Relaxed surfaces of Ag2BaGeS4 (I-42m)

Miller indices refer to the conventional cell with roughly a = 6.8 Å, c = 8.0 Å. A slab's termination, or an adsorbate's site, needn't be the most stable one. Unless it was free, the lattice is the bulk crystal's, which may come from another functional.

A (100) slab with H added as an adsorbate (6 Ag, 3 Ba, 3 Ge, 1 H and 12 S atoms, net moment 1 μB), relaxed in r2SCAN+rVV10 with the first 14 atoms held:
25
Lattice="6.8114 0 0 0 8.004 0 0 0 25.1984" pbc="T T F"
S 5.578 2.614 6.551
S 1.234 5.39 6.551
Ge 0 4.002 7.736
Ba 0 0 7.998
Ag 3.57 2.583 7.971
Ag 3.241 5.421 7.971
S 1.355 2.771 9.083
S 5.456 5.233 9.083
S 4.699 1.25 10.056
S 2.112 6.754 10.056
Ge 3.406 0 11.349
Ag 0 2.001 11.349
Ba 3.406 4.002 11.349
Ag 0 6.003 11.349
S 2.1 1.287 12.611
S 4.722 6.711 12.601
S 5.528 2.8 13.519
S 1.395 5.25 13.615
Ba 6.705 0.026 14.746
Ag 3.582 5.291 14.726
Ag 3.445 2.365 14.881
Ge 0.06 3.983 14.922
H 4.106 0.989 15.681
S 1.299 2.601 16.112
S 5.578 5.294 16.124

A (100) slab with H added as an adsorbate (6 Ag, 3 Ba, 3 Ge, 1 H and 12 S atoms, net moment 1 μB), relaxed in r2SCAN+rVV10 with the first 14 atoms held:
25
Lattice="6.8114 0 0 0 8.004 0 0 0 25.1984" pbc="T T F"
S 5.578 2.614 6.551
S 1.234 5.39 6.551
Ge 0 4.002 7.736
Ba 0 0 7.998
Ag 3.57 2.583 7.971
Ag 3.241 5.421 7.971
S 1.355 2.771 9.083
S 5.456 5.233 9.083
S 4.699 1.25 10.056
S 2.112 6.754 10.056
Ge 3.406 0 11.349
Ag 0 2.001 11.349
Ba 3.406 4.002 11.349
Ag 0 6.003 11.349
S 2.112 1.288 12.621
S 4.703 6.721 12.622
S 5.468 2.794 13.524
S 1.344 5.216 13.524
Ba 0.001 0.005 14.625
Ag 3.125 2.591 14.67
Ag 3.689 5.42 14.664
Ge 0.001 4.005 14.91
H 3.413 4.005 15.712
S 1.061 2.523 16.14
S 5.754 5.491 16.137

A (100) slab with H added as an adsorbate (6 Ag, 3 Ba, 3 Ge, 1 H and 12 S atoms), relaxed in r2SCAN+rVV10 with the first 14 atoms held:
25
Lattice="6.8114 0 0 0 8.004 0 0 0 25.1984" pbc="T T F"
S 5.578 2.614 6.551
S 1.234 5.39 6.551
Ge 0 4.002 7.736
Ba 0 0 7.998
Ag 3.57 2.583 7.971
Ag 3.241 5.421 7.971
S 1.355 2.771 9.083
S 5.456 5.233 9.083
S 4.699 1.25 10.056
S 2.112 6.754 10.056
Ge 3.406 0 11.349
Ag 0 2.001 11.349
Ba 3.406 4.002 11.349
Ag 0 6.003 11.349
S 2.101 1.278 12.617
S 4.707 6.689 12.577
S 5.607 2.804 13.594
S 1.345 5.253 13.635
Ba 6.739 7.914 14.607
Ag 3.506 2.438 14.694
Ag 3.48 5.45 14.772
Ge 6.799 4.091 15.106
S 1.668 2.052 16.187
S 5.431 5.548 16.189
H 1.862 2.695 17.348

A (100) slab with H added as an adsorbate (6 Ag, 3 Ba, 3 Ge, 1 H and 12 S atoms, net moment 1 μB), relaxed in r2SCAN+rVV10 with the first 14 atoms held:
25
Lattice="6.8114 0 0 0 8.004 0 0 0 25.1984" pbc="T T F"
S 5.578 2.614 6.551
S 1.234 5.39 6.551
Ge 0 4.002 7.736
Ba 0 0 7.998
Ag 3.57 2.583 7.971
Ag 3.241 5.421 7.971
S 1.355 2.771 9.083
S 5.456 5.233 9.083
S 4.699 1.25 10.056
S 2.112 6.754 10.056
Ge 3.406 0 11.349
Ag 0 2.001 11.349
Ba 3.406 4.002 11.349
Ag 0 6.003 11.349
S 2.102 1.281 12.615
S 4.709 6.693 12.579
S 5.598 2.82 13.576
S 1.36 5.253 13.636
Ba 6.744 7.927 14.614
Ag 3.513 2.429 14.706
Ag 3.501 5.411 14.771
Ge 6.81 4.083 15.079
S 1.74 1.937 16.239
S 5.464 5.524 16.179
H 1.922 2.614 17.383

A (100) slab (6 Ag, 3 Ba, 3 Ge and 12 S atoms), relaxed in r2SCAN+rVV10 with the first 14 atoms held:
24
Lattice="6.8114 0 0 0 8.004 0 0 0 25.1984" pbc="T T F"
S 5.578 2.614 6.551
S 1.234 5.39 6.551
Ge 0 4.002 7.736
Ba 0 0 7.998
Ag 3.57 2.583 7.971
Ag 3.241 5.421 7.971
S 1.355 2.771 9.083
S 5.456 5.233 9.083
S 4.699 1.25 10.056
S 2.112 6.754 10.056
Ge 3.406 0 11.349
Ag 0 2.001 11.349
Ba 3.406 4.002 11.349
Ag 0 6.003 11.349
S 2.09 1.278 12.606
S 4.723 6.734 12.609
S 5.455 2.776 13.615
S 1.362 5.24 13.608
Ba 0.006 0.006 14.684
Ag 3.24 2.588 14.724
Ag 3.573 5.428 14.725
Ge 0 4.013 14.953
S 1.235 2.626 16.141
S 5.581 5.407 16.14
